Relaxed structures from a DFT study of Al substituting for Co at the Σ11 (113)[1-10] symmetric tilt grain boundary in fluorite CoSi2

They can include metastable forms and reference structures, such as a clean host or a free molecule. Learned potentials proposed many of the starting structures, and made any amorphous part.

A bicrystal and its third vector (AlCo59Si120), relaxed in r2SCAN:
180
Lattice="9.3966 6.233 0.0003 -5.638 6.233 -0.0035 0.0062 -0.0082 24.2437" pbc="T T T"
Si -1.752 3.026 0.035
Si 1.755 2.994 0.037
Si 3.637 9.23 0.038
Si 0.132 9.26 0.031
Si -3.771 4.72 1.103
Si 3.747 4.723 1.103
Si 0.015 4.783 1.132
Si 1.895 11.017 1.13
Si -1.886 6.442 1.377
Si 5.632 6.444 1.388
Si 0.012 0.153 1.489
Si 1.891 6.386 1.486
Co 1.873 4.043 2.049
Co -1.87 4.11 2.029
Co 5.648 4.11 2.03
Co 3.753 10.279 2.053
Si 1.883 1.766 2.296
Si 0 8.034 2.284
Si 3.765 8.002 2.295
Si 7.518 8.033 2.29
Si -0.011 3.485 3.285
Si 3.771 3.484 3.269
Si 1.874 9.724 3.284
Si 5.65 9.724 3.278
Co -1.872 7.438 3.45
Co -0.002 1.209 3.487
Co 1.878 7.445 3.482
Co 5.645 7.444 3.463
Si 1.873 5.193 4.041
Si 3.761 11.425 4.048
Si -1.881 5.199 4.052
Si 5.642 5.202 4.051
Si -3.75 6.88 4.726
Si -0.004 6.888 4.745
Si 3.767 6.885 4.73
Si 7.515 6.894 4.756
Co 3.756 4.626 5.238
Co -3.754 4.628 5.257
Co -0.007 4.628 5.251
Co 1.883 10.867 5.255
Si -1.878 8.553 5.542
Si 1.872 8.564 5.547
Si -0.009 2.326 5.556
Si 5.644 8.559 5.556
Si 1.875 4.044 6.415
Si 5.637 4.055 6.422
Si 3.763 10.298 6.439
Si -1.879 4.062 6.452
Co 1.879 1.745 6.736
Co 3.755 7.992 6.742
Co -0.007 7.995 6.767
Co 7.518 8.001 6.786
Si -0.011 5.738 7.232
Si 7.535 5.745 7.237
Si 3.747 5.751 7.205
Si -3.764 5.735 7.255
Si 1.881 7.437 7.945
Si 0.007 1.201 7.968
Si -1.889 7.418 7.956
Si 5.629 7.438 7.964
Co -1.877 5.186 8.524
Co 1.856 5.169 8.476
Co 5.645 5.187 8.474
Co 3.761 11.425 8.53
Si 1.868 2.849 8.691
Si 0.002 9.119 8.732
Si 3.761 9.116 8.685
Si -1.877 2.903 8.755
Si 3.806 4.518 9.467
Si -3.689 4.623 9.707
Si -0.05 4.607 9.686
Si 1.818 10.871 9.658
Co 0.037 2.344 10.039
Co -1.905 8.497 10.019
Co 1.9 8.609 10.016
Co 5.604 8.553 10.031
Si 1.773 6.354 10.374
Si -0.049 0.064 10.52
Si 5.678 6.23 10.498
Si -1.845 6.134 10.632
Co 1.991 4.106 10.804
Co 3.75 10.257 10.814
Si 1.874 1.524 10.967
Si 3.747 7.839 10.983
Si 0.001 7.98 10.999
Si 7.519 7.981 10.989
Co 0.118 5.671 12.042
Co 7.547 5.682 12.046
Al 3.659 5.467 12.076
Co -3.811 5.603 12.075
Si 3.529 2.962 12.199
Si 0.18 3.278 12.151
Si 1.955 9.546 12.16
Si 5.546 9.499 12.155
Si 0.012 7.758 13.235
Si 7.539 7.799 13.22
Si 1.865 1.41 13.271
Si 3.736 7.749 13.262
Si -1.85 5.983 13.495
Si 3.729 12.317 13.605
Si 5.719 6.101 13.651
Si 1.821 6.171 13.758
Co 0.019 2.196 14.172
Co -1.887 8.274 14.215
Co 5.627 8.398 14.165
Co 1.886 8.473 14.187
Si -3.752 4.461 14.434
Si 0.01 4.456 14.451
Si 1.892 10.72 14.464
Si 3.781 4.31 14.576
Si -1.873 2.749 15.423
Si -0.004 8.962 15.444
Si 3.774 9.005 15.442
Si 1.882 2.718 15.452
Co -1.87 5.023 15.598
Co 5.642 5.02 15.638
Co 3.775 11.283 15.624
Co 1.898 5.012 15.652
Si 0.017 1.058 16.194
Si -1.872 7.247 16.248
Si 1.898 7.284 16.198
Si 5.644 7.277 16.196
Si -3.745 5.577 16.904
Si 0.003 5.581 16.894
Si 3.774 5.588 16.935
Si 7.527 5.596 16.895
Co 1.89 1.6 17.428
Co 0.016 7.832 17.406
Co 3.772 7.847 17.404
Co 7.526 7.845 17.39
Si -1.87 3.912 17.702
Si 1.899 3.896 17.726
Si 5.646 3.902 17.725
Si 3.78 10.15 17.708
Si 0.002 2.177 18.591
Si -1.863 8.403 18.609
Si 1.894 8.413 18.589
Si 5.652 8.409 18.595
Co -3.741 4.472 18.924
Co 0.013 4.485 18.889
Co 3.773 4.47 18.935
Co 1.895 10.721 18.883
Si -3.752 6.728 19.41
Si 0.025 6.728 19.405
Si 3.767 6.73 19.401
Si 7.539 6.733 19.394
Si -1.858 5.041 20.119
Si 1.886 5.042 20.117
Si 5.661 5.044 20.119
Si 3.769 11.274 20.113
Co 0.01 1.054 20.665
Co -1.861 7.273 20.666
Co 1.896 7.29 20.662
Co 5.655 7.28 20.657
Si 0.007 3.368 20.835
Si 1.892 9.606 20.832
Si 3.78 3.331 20.904
Si 5.659 9.569 20.898
Si 1.963 1.608 21.837
Si 3.845 7.844 21.835
Si -0.063 7.864 21.855
Si 7.452 7.864 21.855
Co -1.837 3.942 22.173
Co 1.864 3.891 22.159
Co 5.681 3.944 22.171
Co 3.745 10.126 22.158
Si 1.919 6.171 22.646
Si 3.795 12.404 22.647
Si -1.875 6.311 22.767
Si 5.642 6.313 22.761
Co 0.012 2.21 22.931
Co 1.894 8.446 22.928
Si -3.749 4.511 23.114
Si 3.769 4.513 23.114
Si 0.015 4.677 23.113
Si 1.894 10.911 23.11
Co -3.819 6.808 24.166
Co 3.703 6.811 24.169
Co 0.077 6.871 24.213
Co 7.59 6.871 24.218

A bicrystal and its third vector (AlCo29Si60), relaxed in r2SCAN:
90
Lattice="7.5173 0 0.0029 1.8793 6.233 -0.0031 0.0093 -0.0148 24.3391" pbc="T T T"
Si 1.755 2.982 0.039
Si 5.767 3.014 0.036
Si 3.744 4.71 1.105
Si 7.53 4.773 1.134
Si 3.751 0.199 1.388
Si 7.527 0.141 1.491
Co 1.871 4.033 2.05
Co 5.644 4.097 2.03
Si 1.883 1.758 2.301
Si 5.637 1.789 2.294
Si 3.767 3.476 3.275
Si 7.508 3.474 3.285
Co 3.765 1.197 3.464
Co 7.515 1.198 3.49
Si 1.877 5.18 4.044
Si 5.637 5.19 4.051
Si 1.886 0.642 4.738
Si 5.634 0.647 4.76
Co 3.758 4.616 5.249
Co 7.514 4.616 5.251
Si 3.762 2.312 5.556
Si 7.509 2.316 5.557
Si 1.877 4.044 6.425
Si 5.639 4.044 6.433
Co 1.876 1.747 6.756
Co 5.635 1.755 6.792
Si 3.753 5.739 7.217
Si 7.52 5.731 7.22
Si 3.75 1.188 7.972
Si 7.522 1.203 7.97
Co 1.861 5.174 8.503
Co 5.652 5.174 8.495
Si 1.866 2.86 8.704
Si 5.647 2.88 8.754
Si 3.804 4.527 9.485
Si 7.477 4.614 9.674
Co 3.73 2.284 10.048
Co 7.543 2.374 10.068
Si 7.389 0.114 10.414
Si 5.704 6.204 10.522
Co 1.987 4.095 10.85
Si 1.862 1.59 11.009
Si 5.64 1.762 11.045
Al 3.676 5.47 12.111
Co 7.595 5.694 12.084
Si 3.587 2.99 12.247
Si 7.645 3.33 12.205
Si 1.853 1.465 13.329
Si 5.656 1.553 13.285
Si 5.744 6.039 13.712
Si 9.319 6.149 13.817
Co 7.53 2.223 14.241
Co 3.745 2.071 14.282
Si 7.544 4.445 14.575
Si 3.79 4.328 14.651
Si 1.886 2.723 15.539
Si 5.646 2.711 15.528
Co 1.91 5.016 15.732
Co 5.658 4.992 15.723
Si 3.769 1.002 16.317
Si 7.545 1.043 16.281
Si 3.783 5.563 17.028
Si 7.535 5.566 17.003
Co 1.896 1.589 17.503
Co 5.659 1.58 17.484
Si 1.909 3.883 17.815
Si 5.654 3.877 17.817
Si 3.782 2.149 18.697
Si 7.532 2.151 18.688
Co 3.783 4.447 19.028
Co 7.541 4.459 18.985
Si 1.892 0.474 19.497
Si 5.666 0.474 19.493
Si 1.895 5.017 20.215
Si 5.668 5.018 20.217
Co 3.781 1.019 20.757
Co 7.535 1.029 20.762
Si 7.534 3.345 20.933
Si 3.784 3.308 20.997
Si 1.97 1.583 21.932
Si 5.579 1.605 21.951
Co 1.87 3.867 22.256
Co 5.686 3.917 22.267
Si 1.922 6.145 22.744
Si 3.768 0.053 22.86
Co 7.535 2.185 23.025
Si 3.775 4.486 23.211
Si 7.537 4.65 23.212
Co 1.827 0.551 24.266
Co 5.717 0.614 24.314
